Relaxed surfaces of WOsRu2 (Cmcm)

Miller indices refer to the conventional cell with roughly a = 16.5 Å, b = 9.5 Å, c = 4.4 Å. A slab's termination, or an adsorbate's site, needn't be the most stable one. Unless it was free, the lattice is the bulk crystal's, which may come from another functional.

A (001) slab (12 Os, 24 Ru and 12 W atoms), relaxed in RPBE:
48
Lattice="9.5983 0 0 4.8037 8.3097 0 0 0 21.344" pbc="T T F"
Os 4.009 1.392 7.448
Ru 1.62 2.784 7.414
Ru 6.392 2.775 7.415
Ru 8.801 4.165 7.415
Os 11.19 5.535 7.448
Ru 4.008 6.905 7.416
Ru 6.419 8.295 7.416
Ru 11.181 8.3 7.414
W 8.804 1.377 7.526
W 4.008 4.163 7.512
Os 6.395 5.552 7.452
W 8.792 6.923 7.512
Ru 8.005 0.008 9.541
W 5.609 1.382 9.489
Ru 10.389 1.384 9.541
Os 3.217 2.78 9.55
Os 8.008 2.757 9.54
W 10.398 4.146 9.489
W 5.599 6.931 9.505
Os 10.385 6.916 9.55
Ru 5.59 4.164 9.55
Ru 3.205 5.525 9.55
Ru 8 5.554 9.55
Ru 8.015 8.3 9.55
Ru 6.387 0.01 11.794
Os 4.017 1.394 11.794
W 8.803 1.379 11.839
Ru 6.402 2.756 11.794
Ru 11.197 2.785 11.794
Ru 8.812 4.146 11.794
Os 11.185 5.53 11.794
Os 6.394 5.553 11.804
Ru 4.013 6.926 11.803
Ru 6.397 8.302 11.803
W 4.004 4.164 11.855
W 8.793 6.927 11.855
W 5.61 1.386 13.832
W 10.394 4.147 13.832
W 5.598 6.933 13.818
Ru 3.221 0.01 13.93
Ru 7.983 0.014 13.928
Ru 10.394 1.405 13.928
Os 3.212 2.775 13.896
Os 8.007 2.757 13.892
Ru 5.601 4.145 13.929
Ru 8.01 5.535 13.929
Ru 12.782 5.526 13.93
Os 10.392 6.918 13.896

A (001) slab with N added as an adsorbate (1 N, 12 Os, 24 Ru and 12 W atoms), relaxed in RPBE with the first 24 atoms held:
49
Lattice="-4.7946 8.3097 0 -9.5983 0 0 0 0 21.344" pbc="T T F"
Os -5.589 1.392 6.198
Ru -7.978 2.784 6.164
Ru -3.207 2.775 6.165
Ru -10.396 4.165 6.165
Os -8.006 5.535 6.198
Os -3.204 5.552 6.202
Ru -5.59 6.905 6.166
Ru -12.778 8.295 6.166
Ru -8.016 8.3 6.164
W -0.794 1.377 6.276
W -5.591 4.163 6.262
W -10.404 6.923 6.262
W -3.989 1.382 8.239
W -8.799 4.146 8.239
Ru -1.594 0.008 8.291
Ru -8.808 1.384 8.291
Os -6.381 2.78 8.3
Os -1.59 2.757 8.29
Ru -4.008 4.164 8.3
Ru -6.393 5.525 8.3
Ru -11.197 5.554 8.3
Os -8.811 6.916 8.3
W -3.999 6.931 8.255
Ru -11.182 8.3 8.3
Ru -3.203 0.008 10.541
Os -5.594 1.391 10.536
Ru -8.002 2.777 10.541
Ru -3.194 2.756 10.539
Ru -10.386 4.144 10.539
Os -8.003 5.539 10.536
Os -3.196 5.54 10.539
Ru -5.589 6.931 10.546
Ru -12.802 8.307 10.546
W -0.797 1.381 10.552
W -5.595 4.163 10.588
W -10.402 6.927 10.588
W -4.067 1.382 12.574
Os -6.403 2.792 12.644
W -8.759 4.213 12.574
Os -8.811 6.94 12.644
W -3.958 6.859 12.558
Ru -8.766 1.391 12.729
Os -1.624 2.814 12.686
Ru -4.011 4.135 12.679
Ru -11.171 5.541 12.679
Ru -6.392 5.539 12.675
Ru -11.194 8.306 12.675
Ru -6.415 8.285 12.73
N -0.828 1.436 13.744

A (001) slab with N added as an adsorbate (1 N, 12 Os, 24 Ru and 12 W atoms), relaxed in RPBE with the first 24 atoms held:
49
Lattice="-4.7946 8.3097 0 -9.5983 0 0 0 0 21.344" pbc="T T F"
Os -5.589 1.392 6.198
Ru -7.978 2.784 6.164
Ru -3.207 2.775 6.165
Ru -10.396 4.165 6.165
Os -8.006 5.535 6.198
Os -3.204 5.552 6.202
Ru -5.59 6.905 6.166
Ru -12.778 8.295 6.166
Ru -8.016 8.3 6.164
W -0.794 1.377 6.276
W -5.591 4.163 6.262
W -10.404 6.923 6.262
W -3.989 1.382 8.239
W -8.799 4.146 8.239
Ru -1.594 0.008 8.291
Ru -8.808 1.384 8.291
Os -6.381 2.78 8.3
Os -1.59 2.757 8.29
Ru -4.008 4.164 8.3
Ru -6.393 5.525 8.3
Ru -11.197 5.554 8.3
Os -8.811 6.916 8.3
W -3.999 6.931 8.255
Ru -11.182 8.3 8.3
Ru -7.992 0.007 10.538
Ru -3.21 0.004 10.533
Os -5.58 1.393 10.531
Ru -7.995 2.781 10.533
Ru -3.193 2.765 10.545
Ru -10.394 4.149 10.545
Os -8.012 5.528 10.531
Os -3.199 5.545 10.542
Ru -5.604 6.923 10.538
W -0.795 1.377 10.576
W -5.596 4.178 10.594
W -10.415 6.936 10.594
W -3.977 1.376 12.573
Os -1.563 2.709 12.637
Os -6.377 2.793 12.636
W -8.799 4.132 12.573
Os -8.825 6.918 12.636
W -4.049 7.02 12.616
Ru -1.624 0.013 12.677
Ru -6.339 0.059 12.673
Ru -8.796 1.412 12.676
Ru -4.01 4.109 12.736
Ru -11.149 5.528 12.736
Ru -6.477 5.517 12.673
N -3.251 5.635 13.722

A (001) slab with O added as an adsorbate (1 O, 12 Os, 24 Ru and 12 W atoms), relaxed in RPBE with the first 24 atoms held:
49
Lattice="-4.7946 8.3097 0 -9.5983 0 0 0 0 21.344" pbc="T T F"
Os -5.589 1.392 6.198
Ru -7.978 2.784 6.164
Ru -3.207 2.775 6.165
Ru -10.396 4.165 6.165
Os -8.006 5.535 6.198
Os -3.204 5.552 6.202
Ru -5.59 6.905 6.166
Ru -12.778 8.295 6.166
Ru -8.016 8.3 6.164
W -0.794 1.377 6.276
W -5.591 4.163 6.262
W -10.404 6.923 6.262
W -3.989 1.382 8.239
W -8.799 4.146 8.239
Ru -1.594 0.008 8.291
Ru -8.808 1.384 8.291
Os -6.381 2.78 8.3
Os -1.59 2.757 8.29
Ru -4.008 4.164 8.3
Ru -6.393 5.525 8.3
Ru -11.197 5.554 8.3
Os -8.811 6.916 8.3
W -3.999 6.931 8.255
Ru -11.182 8.3 8.3
Ru -8 0.004 10.532
Ru -3.213 0.009 10.53
Ru -3.197 2.759 10.531
Ru -10.385 4.143 10.53
Os -12.796 5.544 10.549
Os -8.009 5.529 10.533
Ru -5.601 6.926 10.546
Os -5.593 1.385 10.556
W -0.792 1.371 10.582
Ru -8 2.772 10.557
W -5.592 4.17 10.587
W -10.413 6.926 10.595
W -3.998 1.395 12.575
Os -11.174 2.752 12.626
Os -6.36 2.826 12.646
W -8.792 4.147 12.576
W -4.058 6.844 12.615
Os -8.818 6.93 12.629
Ru -6.318 0.006 12.731
Ru -1.673 0.028 12.668
Ru -8.83 1.457 12.729
Ru -3.996 4.15 12.685
Ru -11.145 5.488 12.668
Ru -6.411 5.53 12.687
O -12.868 8.175 13.826

A (001) slab with O added as an adsorbate (1 O, 12 Os, 24 Ru and 12 W atoms), relaxed in RPBE with the first 24 atoms held:
49
Lattice="-4.7946 8.3097 0 -9.5983 0 0 0 0 21.344" pbc="T T F"
Os -5.589 1.392 6.198
Ru -7.978 2.784 6.164
Ru -3.207 2.775 6.165
Ru -10.396 4.165 6.165
Os -8.006 5.535 6.198
Os -3.204 5.552 6.202
Ru -5.59 6.905 6.166
Ru -12.778 8.295 6.166
Ru -8.016 8.3 6.164
W -0.794 1.377 6.276
W -5.591 4.163 6.262
W -10.404 6.923 6.262
W -3.989 1.382 8.239
W -8.799 4.146 8.239
Ru -1.594 0.008 8.291
Ru -8.808 1.384 8.291
Os -6.381 2.78 8.3
Os -1.59 2.757 8.29
Ru -4.008 4.164 8.3
Ru -6.393 5.525 8.3
Ru -11.197 5.554 8.3
Os -8.811 6.916 8.3
W -3.999 6.931 8.255
Ru -11.182 8.3 8.3
Ru -7.998 0.007 10.546
Ru -3.21 0.012 10.532
Os -5.582 1.398 10.531
Ru -8.002 2.785 10.532
Os -8.015 5.533 10.531
Os -3.2 5.547 10.541
Ru -5.602 6.928 10.546
W -0.794 1.377 10.573
Ru -3.2 2.771 10.554
Ru -10.396 4.157 10.554
W -5.591 4.176 10.597
W -10.415 6.931 10.597
W -3.98 1.393 12.575
Os -1.564 2.711 12.64
Os -6.372 2.787 12.633
W -8.812 4.143 12.575
Os -8.823 6.911 12.633
W -4.045 7.012 12.61
Ru -1.615 0.009 12.68
Ru -6.338 0.051 12.67
Ru -8.798 1.403 12.68
Ru -4.022 4.1 12.732
Ru -11.135 5.534 12.732
Ru -6.47 5.513 12.67
O -3.286 5.695 13.847

A (001) slab with O added as an adsorbate (1 O, 12 Os, 24 Ru and 12 W atoms), relaxed in RPBE with the first 24 atoms held:
49
Lattice="-4.7946 8.3097 0 -9.5983 0 0 0 0 21.344" pbc="T T F"
Os -5.589 1.392 6.198
Ru -7.978 2.784 6.164
Ru -3.207 2.775 6.165
Ru -10.396 4.165 6.165
Os -8.006 5.535 6.198
Os -3.204 5.552 6.202
Ru -5.59 6.905 6.166
Ru -12.778 8.295 6.166
Ru -8.016 8.3 6.164
W -0.794 1.377 6.276
W -5.591 4.163 6.262
W -10.404 6.923 6.262
W -3.989 1.382 8.239
W -8.799 4.146 8.239
Ru -1.594 0.008 8.291
Ru -8.808 1.384 8.291
Os -6.381 2.78 8.3
Os -1.59 2.757 8.29
Ru -4.008 4.164 8.3
Ru -6.393 5.525 8.3
Ru -11.197 5.554 8.3
Os -8.811 6.916 8.3
W -3.999 6.931 8.255
Ru -11.182 8.3 8.3
Ru -3.2 0.001 10.539
Os -5.587 1.392 10.546
Ru -7.999 2.783 10.527
Ru -3.193 2.766 10.539
Ru -10.386 4.147 10.53
Os -3.206 5.552 10.539
Ru -12.803 8.305 10.536
W -0.809 1.382 10.581
W -5.595 4.161 10.586
Os -8.016 5.542 10.559
W -10.404 6.937 10.594
Ru -5.595 6.931 10.562
W -4.026 1.466 12.628
Os -11.149 2.81 12.631
Os -6.386 2.77 12.646
W -8.788 4.14 12.578
W -4.003 6.929 12.563
Ru -6.458 0 12.662
Ru -1.542 -0.001 12.719
Ru -8.823 1.398 12.662
Ru -4.001 4.145 12.683
Ru -11.175 5.535 12.663
Ru -6.378 5.483 12.674
Os -8.853 6.851 12.688
O -3.314 0.054 13.838
